Relaxed surfaces of PtCo7 (P-6m2)

Miller indices refer to the conventional cell with roughly a = 5.1 Å, c = 4.1 Å. A slab's termination, or an adsorbate's site, needn't be the most stable one. Unless it was free, the lattice is the bulk crystal's, which may come from another functional.

A (0001) slab (14 Co and 2 Pt atoms, net moment 25.8 μB), relaxed in RPBE with the first 8 atoms held:
16
Lattice="5.1521 0 0 -2.576 4.4618 0 0 0 20.4241" pbc="T T F"
Pt 0 0 5.825
Co 2.576 0.001 5.963
Co 1.289 2.23 5.963
Co 3.863 2.23 5.963
Co 0 1.543 7.928
Co 2.576 1.487 7.928
Co -1.24 3.69 7.928
Co 1.24 3.69 7.928
Pt 0 0 10.011
Co -1.279 2.236 10.056
Co 1.279 2.236 10.056
Co 0 4.451 10.056
Co 2.576 1.487 12.028
Co 0 1.524 12.057
Co -1.257 3.7 12.057
Co 1.257 3.7 12.057

A (0001) slab (14 Co and 2 Pt atoms, net moment 25.8 μB), relaxed in RPBE with the first 8 atoms held:
16
Lattice="5.1521 0 0 -2.576 4.4618 0 0 0 20.4241" pbc="T T F"
Co 0 1.531 5.902
Co 2.576 1.487 5.942
Co -1.251 3.697 5.902
Co 1.251 3.697 5.902
Pt 0 0 7.928
Co -1.285 2.233 7.928
Co 1.285 2.233 7.928
Co 0 4.458 7.928
Co 0 1.535 10.043
Co 2.576 1.487 10.018
Co -1.246 3.694 10.043
Co 1.246 3.694 10.043
Co 2.576 0.005 11.995
Co 1.292 2.229 11.995
Co 3.86 2.229 11.995
Pt 0 0 12.144

A (0001) slab with N added as an adsorbate (14 Co, 1 N and 2 Pt atoms, net moment 23.7 μB), relaxed in RPBE with the first 8 atoms held:
17
Lattice="5.1521 0 0 -2.576 4.4618 0 0 0 20.4241" pbc="T T F"
Pt 0 0 5.825
Co 2.576 0.001 5.963
Co 1.289 2.23 5.963
Co 3.863 2.23 5.963
Co 0 1.543 7.928
Co 2.576 1.487 7.928
Co -1.24 3.69 7.928
Co 1.24 3.69 7.928
Pt 0.024 0.014 10.025
Co -1.272 2.24 9.977
Co 1.293 2.247 10.054
Co 0.016 4.458 10.054
Co 1.239 3.69 12.027
Co 0.018 1.489 12.104
Co 2.549 1.472 12.071
Co -1.277 3.733 12.104
N 3.851 2.224 13.023

A (0001) slab with N added as an adsorbate (14 Co, 1 N and 2 Pt atoms, net moment 23.7 μB), relaxed in RPBE with the first 8 atoms held:
17
Lattice="5.1521 0 0 -2.576 4.4618 0 0 0 20.4241" pbc="T T F"
Pt 0 0 5.825
Co 2.576 0.001 5.963
Co 1.289 2.23 5.963
Co 3.863 2.23 5.963
Co 0 1.543 7.928
Co 2.576 1.487 7.928
Co -1.24 3.69 7.928
Co 1.24 3.69 7.928
Pt 0 0 10.011
Co -1.268 2.243 10.012
Co 1.268 2.243 10.012
Co 0 4.439 10.012
Co 2.576 1.487 11.914
Co 0 1.496 12.131
Co -1.281 3.714 12.131
Co 1.281 3.714 12.131
N 0 2.975 13.111

A (0001) slab with N added as an adsorbate (14 Co, 1 N and 2 Pt atoms, net moment 23.8 μB), relaxed in RPBE with the first 8 atoms held:
17
Lattice="5.1521 0 0 -2.576 4.4618 0 0 0 20.4241" pbc="T T F"
Pt 0 0 5.825
Co 2.576 0.001 5.963
Co 1.289 2.23 5.963
Co 3.863 2.23 5.963
Co 0 1.543 7.928
Co 2.576 1.487 7.928
Co -1.24 3.69 7.928
Co 1.24 3.69 7.928
Pt 0 0 9.969
Co -1.267 2.243 10.074
Co 1.267 2.243 10.074
Co 0 4.437 10.074
Co 2.576 1.487 11.969
Co 0 1.541 12.141
Co -1.242 3.691 12.141
Co 1.242 3.691 12.141
N 0 0 13.038
